Relaxed structures from a DFT study of Ca in place of Al at the 180° domain wall on (10-10) in wurtzite AlN

They can include metastable forms and reference structures, such as a clean host or a free molecule. Learned potentials proposed many of the starting structures, and made any amorphous part.

The defect with the wall at one place (Al107CaN108, charge -1), relaxed in r2SCAN+rVV10:
216
Lattice="9.9454 0 0 0 9.3111 0 -0.0006 1.5534 24.2525" pbc="T T T"
N 2.716 2.242 0.948
Al 4.635 2.242 0.948
N 2.716 8.45 0.948
Al 4.635 8.45 0.948
N 7.687 2.242 0.953
Al 9.606 2.241 0.956
N 2.717 5.346 0.954
Al 4.636 5.346 0.953
N 7.684 5.346 0.961
Al 9.603 5.346 0.971
N 7.687 8.449 0.953
Al 9.606 8.45 0.956
N 0.245 0.69 1.825
Al 2.132 0.69 1.803
N 5.217 0.69 1.82
Al 7.104 0.69 1.805
N 0.246 3.79 1.829
Al 2.133 3.793 1.805
N 5.216 3.792 1.822
Al 7.103 3.792 1.809
N 0.246 6.9 1.829
Al 2.133 6.898 1.805
N 5.216 6.899 1.822
Al 7.103 6.899 1.809
N 2.724 0.691 3.605
Al 4.619 0.691 3.61
N 7.696 0.691 3.607
Al 9.591 0.691 3.612
N 2.724 3.793 3.606
Al 4.619 3.793 3.611
N 7.696 3.793 3.609
Al 9.591 3.792 3.615
N 2.724 6.898 3.607
Al 4.619 6.898 3.611
N 7.696 6.898 3.609
Al 9.592 6.899 3.615
N 0.237 2.241 4.5
Al 2.133 2.241 4.491
N 5.21 2.241 4.499
Al 7.105 2.241 4.493
N 0.237 5.345 4.497
Al 2.132 5.345 4.489
N 5.21 5.345 4.497
Al 7.105 5.345 4.491
N 0.237 8.451 4.498
Al 2.133 8.451 4.489
N 5.21 8.45 4.498
Al 7.105 8.451 4.491
N 2.732 2.242 6.283
Al 4.618 2.242 6.297
N 7.703 2.242 6.285
Al 9.591 2.242 6.297
N 2.732 5.344 6.28
Al 4.618 5.345 6.295
N 7.703 5.345 6.284
Al 9.591 5.345 6.293
N 2.733 8.452 6.281
Al 4.618 8.451 6.295
N 7.703 8.451 6.284
Al 9.591 8.451 6.293
N 0.23 3.794 7.149
Al 2.148 3.794 7.15
N 0.233 6.898 7.139
Al 2.151 6.898 7.143
N 5.199 6.898 7.15
Al 7.118 6.898 7.148
N 0.23 0.69 7.15
Al 2.148 0.69 7.15
N 5.2 0.691 7.155
Al 7.119 0.691 7.153
N 5.2 3.794 7.154
Al 7.12 3.794 7.153
Al 0.326 0.689 9.03
N 2.246 0.69 9.023
Al 5.299 0.691 9.036
N 7.217 0.691 9.025
Al 0.325 3.795 9.029
N 2.246 3.795 9.022
Al 5.299 3.794 9.036
N 7.218 3.794 9.024
Al 0.328 6.898 9.013
N 2.248 6.898 9.015
Al 5.299 6.898 9.031
N 7.215 6.898 9.018
Al 2.826 2.243 9.892
N 4.714 2.243 9.896
Al 7.8 2.243 9.892
N 9.685 2.243 9.88
Al 2.829 5.348 9.887
N 4.714 5.348 9.891
Al 7.799 5.349 9.887
N 9.686 5.355 9.871
Al 2.829 8.448 9.887
N 4.714 8.448 9.892
Al 7.799 8.447 9.887
N 9.686 8.441 9.872
Al 0.331 2.243 11.683
N 2.229 2.243 11.679
Al 5.312 2.243 11.698
N 7.207 2.243 11.684
Al 5.31 5.349 11.693
Al 0.343 5.364 11.666
N 2.237 5.354 11.675
N 7.202 5.352 11.673
Al 0.343 8.432 11.666
N 2.237 8.443 11.675
Al 5.31 8.447 11.693
N 7.202 8.444 11.673
N 9.693 3.827 12.509
N 9.693 9.97 12.509
Al 2.815 3.796 12.578
N 4.711 3.798 12.568
Al 7.799 3.802 12.576
Al 2.82 6.898 12.588
N 4.719 6.898 12.582
Al 7.79 6.898 12.582
N 9.691 6.898 12.573
Al 2.815 10 12.578
N 4.711 9.998 12.568
Al 7.799 9.994 12.576
Al 0.321 3.8 14.31
N 7.182 3.826 14.35
Al 0.321 9.997 14.31
N 7.182 9.97 14.35
N 2.233 3.792 14.366
Al 5.307 3.811 14.366
Al 0.329 6.898 14.382
N 2.226 6.898 14.373
Al 5.305 6.898 14.384
N 7.205 6.898 14.369
N 2.233 10.005 14.366
Al 5.307 9.986 14.366
N 9.579 2.243 14.95
N 4.774 2.243 15.238
Al 7.758 2.243 15.215
Al 2.876 2.243 15.265
Al 2.806 5.342 15.279
N 4.703 5.35 15.273
Al 7.793 5.346 15.277
N 9.696 5.338 15.271
N 4.704 8.447 15.273
Al 2.806 8.455 15.279
Al 7.793 8.451 15.276
N 9.696 8.458 15.271
Ca 0.28 2.243 17.046
N 2.517 2.243 17.067
Al 5.293 2.243 17.07
N 7.245 2.243 17.064
N 2.235 5.341 17.073
Al 0.324 5.367 17.097
Al 5.307 5.362 17.068
N 7.183 5.369 17.054
Al 0.324 8.431 17.097
Al 5.307 8.435 17.068
N 7.184 8.428 17.054
N 2.235 8.456 17.073
Al 2.877 3.8 17.973
N 4.776 3.821 17.99
Al 7.764 3.835 17.996
Al 2.81 6.899 17.97
N 4.705 6.899 17.978
Al 7.808 6.899 17.963
N 9.698 6.899 17.977
Al 2.877 9.998 17.973
N 4.776 9.976 17.99
Al 7.764 9.962 17.996
N 9.587 4.026 18.125
N 9.587 9.771 18.125
Al 0.322 3.837 19.8
N 2.237 3.801 19.768
Al 5.308 3.8 19.785
N 7.186 3.796 19.806
Al 0.321 6.899 19.775
N 2.226 6.899 19.77
Al 5.308 6.899 19.763
N 7.211 6.899 19.766
Al 0.323 9.961 19.8
N 2.237 9.997 19.768
Al 5.309 9.998 19.785
N 7.186 10.001 19.806
Al 2.814 2.243 20.649
N 4.708 2.243 20.672
Al 7.803 2.243 20.658
N 9.7 2.243 20.677
Al 7.808 5.349 20.664
Al 2.821 5.351 20.657
N 4.716 5.355 20.676
N 9.696 5.373 20.731
Al 2.821 8.447 20.657
N 4.716 8.442 20.676
Al 7.808 8.448 20.664
N 9.697 8.424 20.731
Al 0.341 2.243 22.465
N 2.228 2.243 22.458
Al 5.315 2.243 22.458
N 7.203 2.243 22.465
N 2.234 5.349 22.466
Al 5.315 5.35 22.463
Al 0.346 5.356 22.493
N 7.201 5.351 22.468
Al 0.346 8.441 22.493
N 2.234 8.449 22.466
Al 5.315 8.448 22.463
N 7.201 8.446 22.468
Al 2.816 3.794 23.316
N 4.735 3.795 23.33
Al 7.788 3.796 23.32
N 9.709 3.794 23.342
Al 2.82 6.899 23.323
N 4.736 6.899 23.337
Al 7.791 6.899 23.329
Al 2.816 10.004 23.316
N 4.735 10.003 23.33
Al 7.788 10.001 23.32
N 9.709 10.004 23.343
N 9.711 6.899 23.368

The defect with the wall at one place (Al107CaN108, charge -1), relaxed in r2SCAN+rVV10:
216
Lattice="9.9454 0 0 0 9.3111 0 -0.0006 1.5534 24.2525" pbc="T T T"
N 2.725 2.241 0.926
Al 4.641 2.241 0.939
N 7.692 2.241 0.923
Al 9.612 2.241 0.922
N 2.723 5.345 0.933
Al 4.641 5.345 0.945
N 7.694 5.344 0.931
Al 9.615 5.343 0.938
N 2.723 8.448 0.933
Al 4.641 8.448 0.944
N 7.694 8.449 0.931
Al 9.615 8.45 0.938
N 0.254 0.698 1.78
Al 2.141 0.692 1.795
N 5.226 0.691 1.8
Al 7.111 0.691 1.795
N 0.254 3.784 1.78
Al 2.141 3.79 1.795
N 5.226 3.791 1.8
Al 7.111 3.791 1.795
N 0.255 6.897 1.788
Al 2.141 6.897 1.8
N 5.226 6.897 1.804
Al 7.114 6.897 1.8
N 2.738 0.695 3.581
Al 4.63 0.692 3.601
N 7.703 0.697 3.584
Al 9.597 0.707 3.575
N 2.738 3.788 3.582
Al 4.63 3.791 3.601
N 7.703 3.786 3.584
Al 9.597 3.775 3.575
N 2.733 6.897 3.593
Al 4.628 6.897 3.607
N 7.711 6.897 3.587
Al 9.609 6.897 3.591
N 0.247 5.313 4.418
N 0.247 8.481 4.418
N 0.249 2.241 4.481
Al 2.15 2.241 4.49
N 5.221 2.241 4.491
Al 7.12 2.241 4.497
Al 2.141 5.337 4.484
N 5.229 5.341 4.476
Al 7.125 5.343 4.487
Al 2.141 8.457 4.484
N 5.229 8.453 4.476
Al 7.125 8.45 4.487
Al 9.619 5.34 6.219
Al 9.619 8.454 6.219
N 2.734 2.241 6.277
Al 4.634 2.241 6.293
N 7.714 2.241 6.282
Al 9.611 2.241 6.29
N 2.758 5.313 6.258
Al 4.633 5.329 6.274
N 7.707 5.348 6.274
N 7.707 8.446 6.274
N 2.758 8.481 6.258
Al 4.633 8.465 6.274
N 0.361 6.897 6.858
Al 2.182 6.897 7.122
N 5.165 6.897 7.146
N 0.244 0.681 7.18
Al 2.147 0.689 7.185
N 5.237 0.693 7.181
Al 7.134 0.685 7.187
N 0.244 3.801 7.18
Al 2.147 3.794 7.185
N 5.236 3.79 7.181
Al 7.134 3.798 7.187
Al 7.064 6.897 7.173
N 2.756 0.712 8.962
Al 4.633 0.705 8.976
N 7.704 0.684 8.982
Al 9.615 0.71 9.005
N 2.756 3.771 8.962
Al 4.633 3.779 8.976
N 7.704 3.799 8.982
Al 9.615 3.774 9.005
N 2.694 6.897 8.972
Al 4.646 6.897 8.978
N 7.423 6.897 8.975
Ca 9.659 6.897 8.954
N 0.241 2.242 9.884
Al 2.131 2.242 9.871
N 5.235 2.242 9.886
Al 7.13 2.242 9.878
Al 2.176 5.305 9.904
N 5.164 5.32 9.898
Al 7.062 5.341 9.881
Al 2.176 8.489 9.904
N 5.164 8.475 9.898
Al 7.062 8.454 9.881
N 0.353 5.114 10.034
N 0.353 8.681 10.034
N 2.729 2.242 11.674
Al 4.631 2.242 11.672
N 7.713 2.242 11.678
Al 9.618 2.242 11.683
N 2.753 5.344 11.714
Al 4.631 5.341 11.693
N 7.702 5.34 11.676
Al 9.617 5.304 11.708
N 2.753 8.45 11.714
Al 4.631 8.454 11.693
N 7.702 8.455 11.676
Al 9.617 8.491 11.708
N 0.243 3.768 12.639
Al 2.132 3.792 12.572
N 5.224 3.785 12.584
Al 7.119 3.79 12.566
N 0.239 6.897 12.585
Al 2.137 6.897 12.566
N 5.231 6.897 12.58
Al 7.125 6.897 12.557
N 0.243 10.027 12.639
Al 2.132 10.003 12.572
N 5.224 10.009 12.584
Al 7.118 10.005 12.566
N 2.739 3.79 14.376
Al 4.624 3.791 14.371
N 7.705 3.792 14.374
Al 9.593 3.785 14.401
N 2.736 6.897 14.373
Al 4.625 6.897 14.366
N 7.711 6.897 14.366
Al 9.599 6.897 14.373
N 2.739 10.005 14.376
Al 4.624 10.004 14.371
N 7.705 10.003 14.374
Al 9.593 10.01 14.401
Al 2.148 2.242 15.237
N 5.204 2.242 15.246
Al 7.12 2.242 15.231
Al 2.151 5.344 15.228
N 5.205 5.346 15.238
Al 7.124 5.347 15.224
N 5.205 8.449 15.238
Al 7.124 8.448 15.224
Al 2.151 8.451 15.228
N 0.229 2.242 15.276
N 0.231 5.347 15.251
N 0.231 8.448 15.25
Al 0.337 2.242 17.132
N 2.256 2.242 17.122
Al 5.304 2.242 17.114
N 7.223 2.242 17.114
Al 0.334 5.347 17.117
N 2.253 5.346 17.114
Al 5.305 5.346 17.109
N 7.224 5.346 17.109
Al 0.334 8.449 17.116
N 2.253 8.45 17.113
Al 5.305 8.449 17.108
N 7.224 8.449 17.109
Al 2.837 3.796 17.97
N 4.723 3.796 17.983
Al 7.807 3.795 17.966
N 9.694 3.797 17.989
Al 2.836 6.898 17.966
N 4.723 6.898 17.98
Al 7.808 6.898 17.964
N 9.694 6.898 17.985
Al 2.837 10 17.97
N 4.723 9.999 17.983
Al 7.807 10 17.966
N 9.694 9.998 17.989
Al 0.348 3.796 19.776
N 2.244 3.795 19.77
Al 5.321 3.795 19.772
N 7.216 3.795 19.767
Al 0.348 6.899 19.773
N 2.244 6.898 19.767
Al 5.321 6.898 19.77
N 7.216 6.899 19.765
Al 0.348 9.999 19.776
N 2.244 10 19.77
Al 5.321 10 19.772
N 7.216 10 19.767
Al 7.807 2.242 20.649
Al 7.807 5.347 20.65
Al 2.835 2.242 20.652
N 4.73 2.242 20.658
N 9.703 2.241 20.657
Al 2.835 5.347 20.652
N 4.73 5.347 20.658
N 9.702 5.348 20.659
Al 2.835 8.449 20.653
N 4.73 8.449 20.66
Al 7.807 8.449 20.651
N 9.703 8.449 20.661
N 2.236 2.242 22.444
N 7.207 2.241 22.441
N 2.236 5.347 22.445
N 7.207 5.348 22.441
N 2.236 8.45 22.446
N 7.208 8.45 22.444
Al 0.349 2.241 22.453
Al 5.321 2.241 22.456
Al 0.349 5.348 22.454
Al 5.322 5.348 22.456
Al 0.349 8.449 22.458
Al 5.322 8.45 22.458
Al 2.821 3.794 23.309
N 4.741 3.794 23.311
Al 7.788 3.794 23.304
N 9.707 3.794 23.299
Al 2.82 6.898 23.314
N 4.739 6.898 23.316
Al 7.792 6.898 23.311
N 9.71 6.898 23.311
Al 2.82 10.002 23.313
N 4.739 10.002 23.315
Al 7.792 10.002 23.311
N 9.71 10.002 23.31

The defect with the wall at one place (Al107CaN108, charge -1), relaxed in r2SCAN+rVV10:
216
Lattice="9.9454 0 0 0 9.3111 0 -0.0006 1.5534 24.2525" pbc="T T T"
N 2.715 2.241 0.934
Al 4.634 2.241 0.942
N 7.687 2.241 0.936
Al 9.606 2.24 0.941
N 2.715 5.347 0.935
Al 4.634 5.347 0.942
N 7.686 5.347 0.936
Al 9.606 5.348 0.941
N 2.715 8.45 0.937
Al 4.634 8.449 0.944
N 7.686 8.449 0.938
Al 9.606 8.449 0.945
N 0.245 0.69 1.803
Al 2.132 0.691 1.799
N 5.218 0.691 1.806
Al 7.105 0.69 1.8
N 0.246 3.794 1.793
Al 2.132 3.794 1.794
N 5.218 3.794 1.801
Al 7.103 3.794 1.794
N 0.245 6.898 1.804
Al 2.132 6.898 1.799
N 5.218 6.898 1.806
Al 7.104 6.898 1.801
N 2.725 0.691 3.592
Al 4.621 0.69 3.604
N 7.698 0.691 3.593
Al 9.594 0.691 3.602
N 2.727 3.794 3.585
Al 4.62 3.794 3.599
N 7.696 3.794 3.586
Al 9.591 3.794 3.586
N 2.725 6.898 3.592
Al 4.621 6.898 3.605
N 7.698 6.898 3.593
Al 9.594 6.898 3.603
Al 2.135 2.246 4.481
N 5.213 2.245 4.48
Al 7.107 2.244 4.481
N 0.24 2.251 4.464
N 0.24 5.337 4.465
Al 2.135 5.342 4.481
N 5.213 5.343 4.48
Al 7.107 5.344 4.481
N 0.235 8.45 4.479
Al 2.13 8.45 4.483
N 5.216 8.45 4.481
Al 7.113 8.45 4.49
Al 4.621 2.25 6.285
N 7.705 2.246 6.267
N 2.74 2.254 6.266
Al 9.594 2.255 6.265
N 2.74 5.335 6.266
Al 4.621 5.339 6.285
N 7.705 5.342 6.267
Al 9.594 5.334 6.265
N 2.739 8.45 6.264
Al 4.62 8.45 6.284
N 7.706 8.45 6.282
Al 9.599 8.45 6.298
N 0.261 0.719 7.077
Al 2.165 0.696 7.133
N 5.192 0.695 7.132
Al 7.114 0.698 7.146
N 0.225 3.794 7.143
N 5.206 3.794 7.149
N 0.261 6.87 7.077
Al 2.165 6.893 7.133
N 5.192 6.894 7.132
Al 7.114 6.891 7.146
Al 2.144 3.794 7.151
Al 7.125 3.794 7.153
Al 0.306 0.7 8.955
N 2.244 0.688 9.009
Al 5.287 0.708 9.02
N 7.179 0.726 9.011
Al 0.314 3.795 9.036
N 2.232 3.795 9.024
Al 5.295 3.795 9.037
N 7.218 3.795 9.023
Al 0.306 6.89 8.954
N 2.244 6.902 9.009
Al 5.287 6.881 9.02
N 7.179 6.864 9.011
N 9.562 8.45 9.545
Al 7.755 8.45 9.827
Al 2.806 2.238 9.896
N 4.693 2.249 9.899
Al 7.794 2.242 9.9
N 9.687 2.233 9.898
N 4.693 5.341 9.899
Al 7.794 5.347 9.9
Al 2.806 5.351 9.896
N 9.687 5.357 9.898
Al 2.873 8.45 9.88
N 4.761 8.45 9.864
N 2.232 2.237 11.697
Al 0.325 2.261 11.726
Al 5.306 2.258 11.697
N 7.181 2.265 11.681
Al 0.325 5.328 11.726
Al 5.306 5.332 11.697
N 7.18 5.324 11.681
N 2.233 5.352 11.696
Ca 0.271 8.45 11.652
N 2.507 8.45 11.688
Al 5.294 8.45 11.697
N 7.245 8.45 11.686
Al 2.805 3.795 12.593
N 4.701 3.795 12.602
Al 7.803 3.795 12.588
N 9.694 3.795 12.599
Al 2.869 6.896 12.595
N 4.77 6.874 12.613
Al 7.76 6.859 12.619
Al 2.869 10.005 12.595
N 4.77 10.027 12.613
Al 7.76 10.041 12.619
N 9.586 0.917 12.745
N 9.586 6.672 12.745
Al 0.318 3.795 14.397
N 2.222 3.795 14.394
Al 5.305 3.795 14.387
N 7.206 3.795 14.391
Al 0.32 6.859 14.421
N 2.233 6.893 14.392
Al 5.305 6.894 14.406
N 7.182 6.898 14.428
Al 0.321 10.042 14.421
N 2.233 10.008 14.392
Al 5.305 10.007 14.406
N 7.182 10.003 14.428
Al 2.813 2.247 15.286
Al 7.799 2.245 15.293
N 4.71 2.251 15.299
Al 2.813 5.343 15.286
N 4.71 5.339 15.299
Al 7.799 5.345 15.293
Al 2.807 8.45 15.278
N 4.703 8.45 15.295
Al 7.795 8.45 15.287
N 9.695 8.45 15.3
N 9.691 2.268 15.351
N 9.691 5.322 15.351
N 2.235 2.245 17.093
Al 5.306 2.246 17.079
N 7.201 2.247 17.093
Al 0.337 2.253 17.108
Al 0.337 5.338 17.108
N 2.235 5.345 17.093
Al 5.306 5.344 17.08
N 7.201 5.343 17.093
Al 0.332 8.451 17.082
N 2.23 8.451 17.086
Al 5.306 8.451 17.075
N 7.205 8.451 17.091
Al 2.826 3.795 17.978
N 4.72 3.795 17.986
Al 7.795 3.795 17.98
N 9.691 3.795 18.015
Al 2.823 6.9 17.971
N 4.719 6.899 17.98
Al 7.795 6.898 17.973
N 9.692 6.9 17.991
Al 2.823 10.001 17.971
N 4.719 10.002 17.979
Al 7.795 10.004 17.973
N 9.692 10.001 17.991
Al 0.338 3.795 19.786
N 2.236 3.795 19.777
Al 5.309 3.795 19.769
N 7.206 3.795 19.778
Al 0.336 6.901 19.772
N 2.235 6.899 19.771
Al 5.309 6.899 19.764
N 7.207 6.899 19.773
Al 0.336 10.001 19.771
N 2.235 10.002 19.771
Al 5.309 10.002 19.764
N 7.207 10.003 19.772
Al 2.828 2.242 20.655
N 4.722 2.242 20.664
Al 7.8 2.242 20.656
N 9.695 2.24 20.672
Al 2.828 5.348 20.655
N 4.722 5.348 20.664
Al 7.8 5.348 20.656
N 9.695 5.35 20.672
Al 2.828 8.451 20.653
N 4.722 8.451 20.662
Al 7.8 8.451 20.654
N 9.694 8.451 20.668
N 2.229 8.451 22.449
N 7.201 8.452 22.449
Al 0.342 2.241 22.462
N 2.229 2.243 22.451
Al 5.314 2.243 22.457
N 7.201 2.243 22.451
Al 0.342 5.349 22.462
N 2.229 5.348 22.451
Al 5.314 5.348 22.457
N 7.201 5.348 22.451
Al 0.342 8.452 22.459
Al 5.314 8.451 22.456
Al 2.814 3.795 23.312
N 4.732 3.795 23.318
Al 7.785 3.795 23.312
N 9.704 3.795 23.318
Al 2.814 6.9 23.312
N 4.732 6.9 23.318
Al 7.785 6.9 23.313
N 9.704 6.901 23.319
Al 2.814 10.002 23.314
N 4.732 10.002 23.32
Al 7.785 10.002 23.314
N 9.704 10.002 23.322

The defect with the wall at one place (Al107CaN108, charge -1), relaxed in r2SCAN+rVV10:
216
Lattice="9.9454 0 0 0 9.3111 0 -0.0006 1.5534 24.2525" pbc="T T T"
N 2.714 2.241 0.934
Al 4.633 2.241 0.942
N 7.686 2.241 0.935
Al 9.605 2.24 0.938
N 2.715 5.347 0.934
Al 4.633 5.347 0.943
N 7.685 5.347 0.936
Al 9.605 5.348 0.939
N 2.714 8.449 0.936
Al 4.633 8.449 0.944
N 7.686 8.449 0.938
Al 9.605 8.449 0.943
N 0.245 0.691 1.8
Al 2.132 0.69 1.798
N 5.218 0.69 1.806
Al 7.104 0.69 1.8
N 0.246 3.794 1.789
Al 2.133 3.794 1.794
N 5.217 3.794 1.803
Al 7.103 3.794 1.795
N 0.245 6.897 1.801
Al 2.132 6.897 1.798
N 5.218 6.898 1.807
Al 7.104 6.898 1.801
N 2.727 0.691 3.59
Al 4.62 0.69 3.604
N 7.699 0.691 3.592
Al 9.594 0.692 3.596
N 2.728 3.794 3.583
Al 4.62 3.794 3.601
N 7.696 3.794 3.585
Al 9.59 3.794 3.578
N 2.727 6.897 3.59
Al 4.62 6.898 3.604
N 7.699 6.897 3.593
Al 9.594 6.896 3.597
Al 2.14 2.246 4.483
N 5.213 2.243 4.483
Al 7.109 2.244 4.486
N 0.241 2.253 4.458
N 0.241 5.335 4.458
Al 2.14 5.342 4.483
N 5.213 5.345 4.483
Al 7.109 5.344 4.487
N 0.242 8.45 4.468
Al 2.139 8.45 4.486
N 5.215 8.45 4.486
Al 7.115 8.45 4.492
N 2.735 2.249 6.265
Al 4.629 2.243 6.286
N 7.697 2.249 6.27
Al 9.596 2.263 6.251
N 2.735 5.339 6.265
Al 4.629 5.345 6.286
N 7.697 5.339 6.27
Al 9.595 5.325 6.251
N 2.731 8.45 6.271
Al 4.629 8.45 6.287
N 7.71 8.45 6.277
Al 9.612 8.45 6.272
N 0.247 0.727 7.092
N 0.247 6.861 7.091
Al 2.138 0.697 7.162
N 5.226 0.691 7.166
Al 7.118 0.692 7.171
N 0.241 3.794 7.165
Al 2.139 3.794 7.171
N 5.215 3.794 7.175
Al 7.11 3.794 7.179
Al 2.138 6.891 7.162
N 5.225 6.898 7.166
Al 7.117 6.896 7.171
N 2.766 0.712 8.934
Al 9.616 0.706 8.893
N 2.766 6.877 8.934
Al 9.616 6.882 8.893
Al 4.638 0.693 8.975
N 7.717 0.699 8.959
N 2.728 3.794 8.962
Al 4.615 3.794 8.978
N 7.712 3.794 8.966
Al 9.602 3.794 8.982
Al 4.638 6.896 8.975
N 7.717 6.889 8.959
N 0.332 8.45 9.499
N 0.234 2.233 9.838
Al 2.154 2.233 9.837
N 5.202 2.246 9.837
Al 7.124 2.244 9.847
N 5.202 5.342 9.836
Al 7.124 5.344 9.847
N 0.234 5.356 9.837
Al 2.154 5.356 9.837
Al 2.175 8.45 9.787
N 5.24 8.45 9.834
Al 7.146 8.45 9.843
N 2.433 8.45 11.63
N 2.253 2.242 11.713
Al 0.324 2.266 11.746
Al 5.283 2.254 11.723
N 7.179 2.266 11.718
Al 0.324 5.323 11.746
N 2.253 5.347 11.712
Al 5.283 5.335 11.723
N 7.179 5.323 11.718
Ca 0.092 8.45 11.67
Al 5.274 8.45 11.722
N 7.275 8.45 11.739
Al 2.811 3.795 12.588
N 4.694 3.795 12.606
Al 7.809 3.795 12.587
N 9.689 3.795 12.597
Al 7.755 6.837 12.644
Al 2.837 6.915 12.561
N 4.739 6.885 12.612
Al 2.837 9.986 12.561
N 4.739 10.016 12.612
Al 7.755 10.063 12.644
N 9.574 0.945 12.768
N 9.574 6.644 12.768
Al 0.314 3.795 14.401
N 2.215 3.795 14.391
Al 5.305 3.795 14.392
N 7.205 3.795 14.396
Al 0.321 6.857 14.431
N 2.229 6.897 14.382
Al 5.287 6.895 14.41
N 7.165 6.895 14.441
Al 0.321 10.044 14.431
N 2.228 10.004 14.382
Al 5.287 10.005 14.41
N 7.165 10.006 14.441
Al 2.805 2.245 15.279
Al 7.794 2.246 15.3
N 4.702 2.252 15.299
Al 2.805 5.345 15.279
N 4.702 5.338 15.299
Al 7.794 5.343 15.3
Al 2.797 8.45 15.275
N 4.693 8.45 15.299
Al 7.783 8.45 15.292
N 9.685 8.45 15.3
N 9.686 2.27 15.358
N 9.686 5.32 15.359
N 2.231 2.244 17.091
Al 5.299 2.246 17.081
N 7.194 2.248 17.099
Al 0.333 2.254 17.113
Al 0.333 5.336 17.113
N 2.231 5.346 17.091
Al 5.299 5.344 17.081
N 7.194 5.342 17.099
Al 0.324 8.45 17.084
N 2.222 8.45 17.084
Al 5.3 8.45 17.077
N 7.198 8.45 17.096
Al 2.821 3.795 17.976
N 4.714 3.795 17.986
Al 7.79 3.795 17.985
N 9.686 3.795 18.019
Al 2.817 6.9 17.97
N 4.713 6.899 17.98
Al 7.789 6.897 17.976
N 9.686 6.9 17.993
Al 2.817 10.001 17.97
N 4.713 10.002 17.98
Al 7.789 10.004 17.976
N 9.686 10.001 17.993
Al 0.334 3.795 19.788
N 2.233 3.795 19.776
Al 5.305 3.795 19.77
N 7.201 3.795 19.781
Al 0.332 6.9 19.773
N 2.231 6.899 19.771
Al 5.305 6.899 19.765
N 7.202 6.899 19.775
Al 0.332 10.001 19.773
N 2.231 10.002 19.771
Al 5.305 10.002 19.765
N 7.202 10.003 19.775
Al 2.825 2.242 20.654
N 4.718 2.242 20.665
Al 7.796 2.242 20.658
N 9.691 2.24 20.673
Al 2.825 5.348 20.654
N 4.718 5.348 20.665
Al 7.797 5.348 20.658
N 9.691 5.35 20.673
Al 2.824 8.451 20.653
N 4.718 8.451 20.663
Al 7.796 8.451 20.655
N 9.691 8.451 20.669
N 2.227 8.451 22.449
Al 0.34 2.241 22.462
N 2.227 2.242 22.45
Al 5.312 2.243 22.457
N 7.198 2.242 22.452
Al 0.34 5.349 22.462
N 2.227 5.348 22.451
Al 5.312 5.348 22.457
N 7.198 5.348 22.452
Al 0.339 8.451 22.459
Al 5.312 8.451 22.456
N 7.198 8.451 22.45
Al 2.812 3.795 23.312
N 4.731 3.795 23.318
Al 7.782 3.795 23.313
N 9.702 3.795 23.317
Al 2.812 6.9 23.312
N 4.731 6.9 23.318
Al 7.782 6.9 23.313
N 9.701 6.901 23.318
Al 2.812 10.002 23.314
N 4.731 10.002 23.32
Al 7.783 10.002 23.315
N 9.702 10.002 23.321
